Relaxed surfaces of RbTaLi2Si4O12 (C2)

Miller indices refer to the conventional cell with roughly a = 5.2 Å, b = 9.1 Å, c = 10.4 Å, beta = 99.6°. A slab's termination, or an adsorbate's site, needn't be the most stable one. Unless it was free, the lattice is the bulk crystal's, which may come from another functional.

A (001) slab (8 Li, 48 O, 4 Rb, 16 Si and 4 Ta atoms), relaxed in r2SCAN:
80
Lattice="5.2325 0 0 0 9.0801 0 0 0 36.1729" pbc="T T F"
Rb 0.004 4.524 8.445
O 3.937 2.278 9.631
O 1.304 6.765 9.634
O 1.289 2.286 9.687
O 2.619 4.527 9.699
O 3.952 6.756 9.693
O 0.002 9.068 9.689
Si 5.22 1.488 10.307
Si 2.623 2.985 10.298
Si 2.614 6.062 10.329
Si 0.018 7.562 10.28
O 5.186 4.427 11.847
O 5.184 1.556 11.896
O 2.688 2.983 11.894
O 2.572 6.106 11.911
O 0.081 7.536 11.883
O 2.582 8.992 11.926
Li 4.364 0.098 13.004
Li 1.764 1.482 13.017
Ta 4.388 3.269 12.999
Li 1.78 4.641 13.029
Li 4.373 6.033 13.01
Ta 1.751 7.819 13.024
O 3.572 1.568 14.121
O 0.833 3 14.134
O 3.571 4.443 14.114
O 0.947 6.095 14.127
O 3.441 7.526 14.143
O 0.934 8.98 14.153
Si 3.531 1.507 15.705
Si 0.895 3.007 15.735
Si 0.908 6.047 15.712
Si 3.506 7.546 15.74
O 2.212 2.256 16.334
O 0.902 4.529 16.336
O 4.82 6.79 16.344
O 3.518 9.071 16.332
O 4.829 2.254 16.392
O 2.204 6.796 16.4
Rb 3.516 4.527 18.093
Rb 0.899 9.067 18.08
O 2.211 2.256 19.773
O 4.828 2.25 19.829
O 0.897 4.531 19.841
O 2.203 6.796 19.839
O 4.819 6.794 19.781
O 3.513 9.069 19.837
Si 0.909 3.005 20.432
Si 3.52 7.547 20.438
Si 3.507 1.507 20.46
Si 0.884 6.047 20.468
O 3.468 1.555 22.046
O 0.974 2.986 22.03
O 3.481 4.44 22.02
O 3.582 7.54 22.039
O 0.843 6.108 22.052
O 0.844 8.983 22.058
Li 2.635 0.101 23.144
Ta 2.664 3.278 23.149
Li 0.042 1.493 23.163
Li 0.051 4.638 23.169
Li 2.651 6.022 23.156
Ta 0.027 7.809 23.174
O 1.833 4.452 24.247
O 1.843 1.566 24.262
O 4.334 2.996 24.29
O 4.463 6.096 24.277
O 1.727 7.523 24.279
O 4.462 8.967 24.326
Si 1.801 1.522 25.844
Si 4.397 3.022 25.893
Si 4.427 6.028 25.866
Si 1.792 7.525 25.875
O 0.463 2.216 26.48
O 3.111 2.225 26.539
O 4.413 4.528 26.484
O 0.478 6.818 26.542
O 3.126 6.826 26.486
O 1.796 9.067 26.474
Rb 4.411 9.064 27.728

A (021) slab (6 Li, 36 O, 3 Rb, 12 Si and 3 Ta atoms), relaxed in r2SCAN with the first 23 atoms held:
60
Lattice="5.2325 0 0 0.8993 11.1067 0 0 0 28.4272" pbc="T T F"
O 5.192 5.418 12.093
Si 0.91 9.557 12.19
Li 1.758 6.523 12.369
Si 2.625 3.367 12.75
O 3.556 7.464 13.01
O 1.31 2.51 13.191
O 3.925 2.458 13.166
O 2.691 4.821 13.415
Ta 4.374 5.964 13.617
O 0.901 9.507 13.831
Si 5.222 2.78 14.13
O 0.825 6.876 14.335
Rb 3.516 11.101 14.547
O 5.183 4.25 14.726
Si 0.891 8.34 14.977
Li 1.758 5.233 15.249
O 5.231 1.589 15.259
O 3.565 6.278 15.634
O 2.206 8.581 15.91
O 4.823 8.635 15.932
O 2.576 3.562 16.237
Si 3.526 7.701 16.334
Li 4.374 4.667 16.512
O 2.665 7.325 8.069
Li 4.291 8.328 8.433
O 5.949 9.289 8.779
Rb 5.211 1.117 9.075
O 1.18 4.398 9.404
O 3.975 4.449 9.361
Ta 1.733 7.965 9.449
O 5.243 6.796 9.585
O 2.617 0.527 9.8
Si 5.198 5.281 9.988
Si 2.587 4.678 10.142
O 3.319 8.94 10.153
O 2.566 6.159 10.722
Si 3.467 10.457 10.808
O 2.625 3.455 11.182
Li 4.262 7.643 11.174
O 0.966 8.11 11.56
O 4.761 10.337 11.839
O 2.169 10.521 11.854
Si 5.341 1.358 16.85
O 1.472 0.562 17.208
O 4.081 0.487 17.338
O 5.411 2.8 17.616
O 1.002 5.534 17.822
Ta 1.936 3.703 17.911
O 3.504 7.534 17.946
Si 2.734 0.609 18.3
O 3.507 4.856 18.535
O 2.787 2.202 18.809
Si 3.476 6.397 19.088
Rb 0.963 9.413 19.204
Li 4.515 3.259 19.352
O 3.561 10.612 19.382
Si 0.869 5.7 19.485
O 0.929 4.158 19.886
O 2.144 6.606 19.981
O 4.824 6.58 19.964

A (11-1) slab (12 Li, 72 O, 6 Rb, 24 Si and 6 Ta atoms), relaxed in r2SCAN with the first 44 atoms held:
120
Lattice="5.2399 0 0 -1.7293 21.1685 0 0 0 28.9812" pbc="T T F"
Rb 3.906 1.959 12.348
Li -0.355 7.235 12.292
Rb 0.422 12.543 12.348
Li 1.4 17.819 12.292
O 1.314 6.162 12.585
O 3.069 16.746 12.585
O 1.282 0.291 12.85
O 3.037 10.875 12.85
Si 1.284 4.662 13.1
Si 3.039 15.246 13.1
O 0.369 8.786 13.557
O 2.124 19.37 13.557
Li 2.151 7.688 13.801
Li -1.334 18.272 13.801
O -0.026 4.284 14.014
O 2.59 4.281 14.021
O -0.895 14.865 14.021
O 1.729 14.868 14.014
O 3.921 6.626 14.179
O 0.436 17.21 14.179
Si 1.295 0.124 14.483
Si 3.05 10.708 14.483
Si 3.899 5.077 14.579
Si 0.414 15.661 14.579
O 3.118 9.192 14.945
O -0.366 19.776 14.945
O -0.025 0.938 15.021
O 2.59 0.998 15.004
O 1.731 11.523 15.021
O -0.895 11.583 15.004
Ta -0.234 8.083 15.117
Ta 1.521 18.668 15.117
O 1.186 7.046 15.56
O 2.941 17.63 15.56
Si 3.89 0.584 15.913
Si 0.406 11.168 15.913
O 3.897 4.878 16.207
O 0.413 15.462 16.207
O 0.362 9.622 16.325
O 2.117 20.206 16.325
Li 2.258 8.539 16.634
Li -1.227 19.123 16.634
Rb 1.279 3.264 16.689
Rb 3.034 13.848 16.689
Rb 2.993 10.223 7.802
O 0.135 15.505 8.03
Li -1.294 16.611 7.973
O 3.943 5.155 8.159
Li 0.288 19.445 8.191
O 0.364 9.584 8.462
O 1.962 20.017 8.521
Li -0.549 6.778 8.755
O -0.734 18.143 9.071
O 2.975 7.688 9.25
Si 0.206 14.84 9.446
O 2.391 3.305 9.524
Si 3.696 4.314 9.462
O -1.046 13.745 9.658
O 4.914 3.265 9.837
O 1.475 13.824 9.759
O 2.867 16.01 9.8
O 1.007 5.503 9.879
Si 0.424 9.481 10.022
Si 2.237 20.041 10.066
Si 1.089 3.924 10.235
Si 2.872 14.451 10.248
Ta 2.204 6.883 10.633
O 0.493 7.942 10.601
Ta -1.272 17.449 10.643
O -1.635 20.815 10.598
O 1.741 10.264 10.687
O 0.057 15.926 10.732
O 2.32 18.527 10.71
O 3.484 5.364 10.78
O 4.382 10.223 10.757
O 1.018 20.833 10.852
Si 3.039 9.838 11.561
Si -0.378 20.441 11.554
O 1.245 3.618 11.858
O 2.957 14.188 11.873
O -0.41 18.827 11.875
O 2.992 8.258 11.971
O 0.435 18.046 16.884
O 3.913 7.483 16.967
O 3.885 1.497 17.264
O 0.415 12.077 17.281
Si 3.874 5.953 17.449
Si 0.398 16.568 17.477
O 3.003 10.023 17.958
Li -0.481 8.813 18.077
O 3.161 18.572 18.159
Li 1.31 19.557 18.178
O 2.542 5.611 18.311
O -0.944 16.161 18.327
O -0.074 5.592 18.366
O 1.724 16.23 18.393
O -0.435 20.933 18.374
O 1.228 7.874 18.785
Si 3.034 17.103 18.844
Si 3.97 1.123 18.886
Si 0.441 11.993 18.895
Si 1.244 6.211 19.143
O 2.322 20.772 19.311
O 0.061 1.94 19.413
Ta 2.308 9.328 19.442
O -0.877 12.789 19.438
O 1.742 12.87 19.379
Si 1.306 0.844 19.593
O 2.635 1.818 19.559
O 0.531 10.521 19.556
O 0.362 18.693 19.634
Ta -1.227 19.421 19.814
O 3.713 8.449 20.146
Si 3.022 12.39 20.23
O 3.186 17.657 20.373
O 1.276 5.863 20.656
O 2.966 10.902 20.797
Rb 3.882 4.489 20.857
Li -0.655 9.831 20.942
O -0.69 21.047 20.872

A (24-1) slab (14 Li, 84 O, 7 Rb, 28 Si and 7 Ta atoms), relaxed in r2SCAN with the first 55 atoms held:
140
Lattice="11.9221 0 0 -4.6607 11.7999 0 0 0 27.783" pbc="T T F"
Rb 3.636 5.908 11.649
O 10.441 0.92 11.75
Ta 8.734 4.495 11.737
O 5.467 1.292 11.91
O 0.298 7.991 11.968
Si 4.127 2.125 12.071
O 2.828 1.18 12.408
Li 7.262 2.028 12.417
Si 0.086 4.593 12.36
O -1.297 5.366 12.435
O 6.409 7.109 12.41
O -0.085 2.973 12.604
O 3.497 8.905 12.609
O -0.746 10.516 12.626
Si -2.086 11.39 12.666
Si 10.517 2.054 12.927
O 9.187 2.941 12.986
Li 1.123 11.352 13.085
O -2.204 8.079 13.169
O 4.17 3.258 13.257
Ta -0.508 8.66 13.449
Rb 6.316 10.072 13.361
O 1.199 5.084 13.461
O 8.147 5.456 13.622
O 7.638 0.356 13.68
Si 6.807 6.29 13.782
O 5.507 5.345 14.12
Li -1.98 6.193 14.129
Si 2.766 8.758 14.072
O 1.383 9.531 14.146
O -2.834 11.274 14.122
O 10.838 1.27 14.32
O 6.594 2.881 14.338
O 2.594 7.138 14.316
Si 5.254 3.755 14.378
Si 1.275 6.219 14.639
O -0.055 7.106 14.698
Li 8.464 3.717 14.797
O 5.137 0.444 14.881
O 6.85 7.423 14.969
Rb 1.734 2.437 15.073
Ta 6.832 1.025 15.16
O 3.878 9.249 15.173
O -1.095 9.621 15.334
O -1.604 4.521 15.392
Si -2.435 10.455 15.494
Si 10.106 1.123 15.783
O 4.507 3.639 15.833
O -3.735 9.51 15.832
Li 0.7 10.357 15.841
O 8.723 1.896 15.858
O 1.595 5.435 16.032
O -2.648 7.046 16.049
O 5.274 11.303 16.028
Si 7.934 7.92 16.089
O -1.24 9.578 7.095
Li 1.739 10.515 7.297
Rb 5.78 10.327 7.896
O 1.385 8.822 7.983
O 2.976 2.845 8.201
O -0.466 4.99 8.493
O 2.512 11.546 8.537
O 7.767 4.335 8.603
Li 9.63 4.789 8.712
Ta -0.598 9.23 8.658
O 2.121 6.177 8.974
O -3.825 10.753 9.01
O 9.904 0.888 9.132
O 5.337 1.796 9.136
Li 8.667 2.515 9.105
O 5.078 4.361 9.117
Si 1.82 7.771 9.125
Rb 0.715 1.82 9.231
Si 4.16 2.995 9.169
Si 0.57 5.648 9.428
Si 6.571 4.783 9.525
O 0.195 7.384 9.541
O 0.039 10.801 9.484
O 6.368 6.423 9.826
Ta 6.225 0.366 9.926
O -2.013 8.956 9.971
O 2.911 8.458 10.119
Si -3.382 9.89 10.217
O 9.63 3.721 10.412
Si 9.385 0.465 10.548
O 7.889 1.175 10.735
O 7.4 8.764 10.672
O 3.697 2.98 10.776
O 4.483 10.604 10.792
O 0.786 4.952 10.905
O 8.628 6.375 11.043
Si 7.225 7.196 10.965
O 6.939 4.219 11.125
Si 3.199 9.687 11.205
Li 0.205 9.83 11.184
O 1.885 10.605 11.3
Li -1.621 7.278 11.416
O -3.125 10.789 11.585
Si 3.971 10.385 16.362
O 2.641 11.282 16.37
Li -0.724 8.04 16.572
O -2.35 11.577 16.7
O -0.668 1.688 16.81
O 6.232 1.901 17.022
Ta 9.762 5.224 16.97
Rb 4.386 6.725 17.05
Si 4.918 2.767 17.185
O 7.654 5.018 17.429
O 0.188 11.174 17.389
Si 0.926 5.253 17.515
O -0.497 6.047 17.509
O 7.178 7.7 17.547
O 3.643 1.831 17.618
O 1.151 8.515 17.581
Si 3.489 0.211 17.747
O 0.723 3.683 17.831
O 4.133 9.679 17.782
Li 6.566 0.212 18.018
O 10.046 3.709 18.046
Si -0.587 2.668 18.126
O -1.397 8.915 18.19
O 5.229 3.924 18.296
Si 7.671 6.44 18.451
O 1.816 6.072 18.592
Si 6.74 4.226 18.834
O 9.193 6.431 18.828
Si 1.664 7.688 18.91
Ta -0.009 9.845 18.891
Li -1.211 7.326 19.206
Si 3.466 9.768 19.346
O 1.949 10.468 19.264
O -1.253 11.402 19.269
O 6.584 5.792 19.448
O -0.738 1.947 19.499
O 3.106 8.13 19.469
O 7.573 3.174 19.586
Li 9.314 2.624 19.775
Rb 6.965 11.078 19.832
O 0.454 8.143 19.931
O 4.489 10.393 20.318

A (310) slab (14 Li, 84 O, 7 Rb, 28 Si and 7 Ta atoms), relaxed in r2SCAN with the first 53 atoms held:
140
Lattice="10.2808 0 0 0.4369 13.8623 0 0 0 27.6394" pbc="T T F"
O 1.286 3.939 11.636
O 1.442 10.876 11.629
O 3.473 2.332 11.659
O 7.965 1.58 11.919
Li 4.703 6.981 11.916
Si 1.872 5.415 12.027
O 5.934 11.482 12.146
Rb 9.844 8.456 12.196
O 3.438 5.366 12.356
Ta 4.703 9.685 12.429
Si 7.503 11.495 12.379
O 1.062 1.474 12.484
O 5.532 0.698 12.607
O 7.908 6.044 12.754
O 3.461 8.423 12.82
O 8.121 12.968 12.755
Si 7.098 0.623 12.931
Li 4.703 12.802 13.019
Si 1.904 11.352 13.137
O 5.509 3.713 13.293
O 1.005 5.935 13.319
O 3.473 11.254 13.349
O 1.286 12.86 13.326
Li 4.267 2.04 13.606
O 7.965 10.501 13.608
Si 1.435 0.474 13.717
O 5.497 6.541 13.836
Rb 9.407 3.515 13.885
O 3.001 0.425 14.045
Ta 4.267 4.744 14.118
Si 7.066 6.554 14.069
O 1.062 10.396 14.174
O 5.532 9.619 14.297
O 7.471 1.103 14.444
O 7.684 8.027 14.444
O 3.024 3.482 14.51
Si 7.098 9.545 14.62
Li 4.267 7.861 14.709
Si 1.467 6.411 14.826
O 0.568 0.994 15.008
O 3.036 6.313 15.038
O 0.849 7.919 15.015
O 5.509 12.634 14.982
O 7.528 5.56 15.298
Li 4.267 10.962 15.296
Si 1.435 9.396 15.406
O 5.06 1.6 15.525
Rb 9.407 12.436 15.575
O 3.001 9.347 15.735
Si 6.63 1.614 15.758
Ta 4.267 13.666 15.808
O 0.625 5.455 15.863
O 5.095 4.678 15.986
O 5.405 5.02 7.683
Rb 9.154 5.051 8.147
O 2.501 13.813 8.051
Li 6.495 12.579 8.194
Li 4.42 3.469 8.278
O 0.821 6.77 8.32
O 8.13 11.7 8.444
O 4.636 11.975 8.351
Si 3.259 12.525 8.817
O 3.968 1.723 8.94
Li 4.759 9.071 8.866
O 5.97 7.605 9.001
Ta 4.797 5.909 9.109
O 3.399 7.297 9.057
Si 2.551 1.008 9.187
O 2.114 11.439 9.183
O 8.572 2.179 9.343
Si 1.774 7.283 9.415
Si 7.895 10.586 9.509
O 8.465 9.047 9.577
O 6.342 10.025 9.596
O 3.726 4.537 9.688
Rb 9.848 13.48 9.737
O 1.472 1.918 9.938
O 1.583 8.898 9.896
Si 7.009 8.314 10.017
O 6.284 13.576 10.003
Li 5.381 11.55 10.148
O 3.512 13.604 10.218
Si 2.224 10.278 10.336
O 6.099 2.565 10.432
O 7.931 6.909 10.424
Si 7.779 2.607 10.596
Ta 4.959 1.113 10.651
O 3.825 10.216 10.712
O 5.8 5.6 10.907
O 1.578 6.5 10.879
O 8.063 4.187 11.009
O 8.318 11.106 11.046
Li 4.629 4.058 11.348
Si 7.392 5.647 11.256
Si 1.871 2.455 11.457
O 6.051 8.553 11.57
O 7.497 10.044 16.098
O 7.219 3.097 16.16
Si 6.675 4.613 16.312
Li 3.877 2.851 16.432
O 2.687 1.454 16.505
Si 1.107 1.551 16.451
O 2.744 12.633 16.464
O 0.388 2.973 16.592
O 0.568 9.874 16.675
Li 3.315 5.916 16.888
O 7.125 0.622 16.95
O 5.102 10.315 17.097
Si 0.675 4.476 17.204
Si 6.678 10.569 17.405
O 5.141 13.598 17.496
O 0.562 0.539 17.598
O 2.289 4.447 17.639
O 2.751 7.485 17.725
O 7.193 12.039 17.746
O 6.875 5.165 17.846
O 5.5 7.5 17.761
Ta 3.595 9.043 17.769
Si 1.907 13.05 17.913
Rb 9.343 7.418 18.01
O 0.662 12.008 18.089
Si 6.69 13.588 18.056
O 9.94 4.815 18.321
Si 0.704 10.388 18.257
O 4.297 2.522 18.523
O 2.382 10.218 18.548
O 7.104 9.557 18.633
Si 5.903 6.13 18.698
Rb 8.597 2.33 19.129
Si 6.038 8.468 19.1
O 2.912 13.135 19.125
Li 4.129 0.669 19.185
Ta 3.371 3.912 19.176
O 4.65 5.402 19.331
O 10.097 9.642 19.254
O 6.268 0.275 19.504
O 4.627 9.111 19.514
O 6.654 7.123 19.802
Li 3.281 11.498 19.782
O 2.501 3.394 20.593

A (11-1) slab (6 Li, 36 O, 3 Rb, 12 Si and 3 Ta atoms), relaxed in r2SCAN with the first 22 atoms held:
60
Lattice="5.2399 0 0 1.7553 10.5842 0 0 0 29.1903" pbc="T T F"
O 3.941 4.857 12.292
O 5.664 9.571 12.557
Si 3.911 3.358 12.807
O 2.996 7.481 13.264
Li 4.778 6.383 13.508
O 2.601 2.979 13.72
O 5.217 2.976 13.727
O 1.308 5.321 13.886
Si 5.677 9.404 14.19
Si 1.286 3.772 14.286
O 5.746 7.887 14.652
O 4.358 10.218 14.728
O 1.733 10.278 14.71
Ta 2.394 6.779 14.824
O 3.813 5.741 15.267
Si 3.033 9.863 15.62
O 1.285 3.573 15.914
O 2.989 8.317 16.032
Li 4.885 7.235 16.341
Rb 3.906 1.959 16.396
O 1.314 6.162 16.634
O 1.282 0.291 16.898
Li 0.924 5.485 7.567
O 1.159 3.771 7.801
O 5.273 6.419 8.899
Si 1.073 2.999 9.139
O 5.039 1.939 9.307
O 2.288 1.933 9.519
O 3.631 4.117 9.585
Si 3.705 2.543 9.952
Ta 4.736 5.495 10.311
O 0.898 4.075 10.488
O 2.97 6.432 10.685
O 1.763 8.71 10.748
O 4.131 8.777 10.855
Si 2.945 7.82 11.433
Si 5.586 8.429 11.426
O 3.837 2.29 11.577
O 5.556 6.837 11.742
Li 2.039 5.192 11.778
Rb 1.2 0.756 12.002
Si 1.292 4.649 17.212
O 5.6 8.798 17.399
Li 2.172 7.566 17.944
O 2.631 4.334 18.033
O 5.187 4.347 18.027
O 3.902 6.675 18.262
Si 1.228 0.199 18.561
Si 3.904 5.09 18.823
O 5.085 0.914 18.944
Ta 4.968 8.223 18.976
O 2.502 1.048 19.065
O 3.084 9.236 19.056
O 6.36 7.229 19.578
Si 3.827 0.73 20.051
O 5.531 9.659 20.247
O 3.912 4.933 20.356
Li 1.901 8.642 20.529
Rb 1.164 3.421 21.032
O 3.961 1.623 21.297

A (10-1) slab (10 Li, 60 O, 5 Rb, 20 Si and 5 Ta atoms), relaxed in r2SCAN with the first 44 atoms held:
100
Lattice="9.0801 0 0 0 10.7288 0 0 0 29.5837" pbc="T T F"
Rb 4.526 1.715 12.32
Li 1.487 7.079 12.32
Li 4.642 7.079 12.32
Ta 7.814 7.079 12.32
O 9.068 0.064 12.894
O 6.793 3.735 13.005
O 2.251 3.79 12.987
Si 1.505 10.206 13.107
Si 7.544 10.226 13.08
O 6.102 6.294 13.448
O 8.982 6.288 13.46
O 7.532 8.694 13.541
O 2.992 6.321 13.57
O 1.562 8.721 13.663
O 4.442 8.728 13.652
Si 3.004 4.789 14.032
Si 6.045 4.809 14.005
O 6.791 0.497 14.125
O 2.253 0.551 14.107
O 4.528 4.222 14.218
Rb 9.066 2.572 14.792
Li 0.102 7.936 14.792
Ta 3.274 7.936 14.792
Li 6.027 7.936 14.792
O 4.528 0.922 15.365
O 2.253 4.592 15.477
O 6.791 4.647 15.458
Si 6.045 0.334 15.579
Si 3.004 0.355 15.552
O 4.442 7.145 15.932
O 1.562 7.151 15.92
O 7.532 7.178 16.042
O 2.992 9.551 16.013
O 6.102 9.578 16.135
O 8.982 9.585 16.123
Si 7.544 5.646 16.504
Si 1.505 5.667 16.476
O 2.251 1.354 16.597
O 6.793 1.409 16.579
O 9.068 5.079 16.69
Rb 4.526 3.429 17.264
Li 1.487 8.794 17.264
Li 4.642 8.794 17.264
Ta 7.814 8.794 17.264
O 9.064 8.713 8.246
O 4.396 5.442 8.713
O 1.813 6.745 8.68
Si 1.421 8.23 8.672
O 7.603 6.503 8.773
O 2.349 9.428 9.143
Si 7.909 7.959 9.231
Li 6.214 5.013 9.311
O 6.835 9.192 9.295
Li 0.018 5.564 9.592
Rb 8.902 1.091 9.794
Ta 3.333 5.824 10.079
O 6.885 3.233 10.266
O 4.559 9.924 10.462
O 1.654 4.869 10.586
Si 3.091 9.299 10.628
O 8.758 7.918 10.748
Si 6.041 9.329 10.71
O 2.176 2.229 10.811
O 3.09 7.708 10.943
O 7.701 5.485 11.255
O 4.373 5.3 11.424
O 6.089 7.877 11.358
Si 1.568 3.475 11.511
Si 7.546 3.868 11.537
O 2.223 10.181 11.643
O 6.818 10.432 11.634
O 9.046 3.289 11.858
O 9.046 1.855 17.725
O 6.818 5.44 17.949
O 2.223 5.691 17.941
Si 7.546 1.276 18.046
Si 1.568 1.668 18.073
O 6.089 7.995 18.225
O 4.373 10.572 18.159
O 7.701 10.388 18.329
O 3.09 8.165 18.641
O 2.176 2.915 18.772
O 8.758 7.954 18.835
Si 6.041 6.544 18.873
O 1.654 0.275 18.998
Si 3.091 6.574 18.956
O 4.559 5.949 19.122
O 6.885 1.911 19.317
Ta 3.333 10.049 19.505
Rb 8.902 4.053 19.79
Li 0.018 10.308 19.992
Li 6.214 0.131 20.273
O 6.835 6.68 20.288
O 2.349 6.445 20.441
Si 7.909 7.913 20.353
O 7.603 9.369 20.81
Si 1.421 7.642 20.912
O 1.813 9.128 20.904
O 4.396 10.431 20.871
O 9.064 7.16 21.337
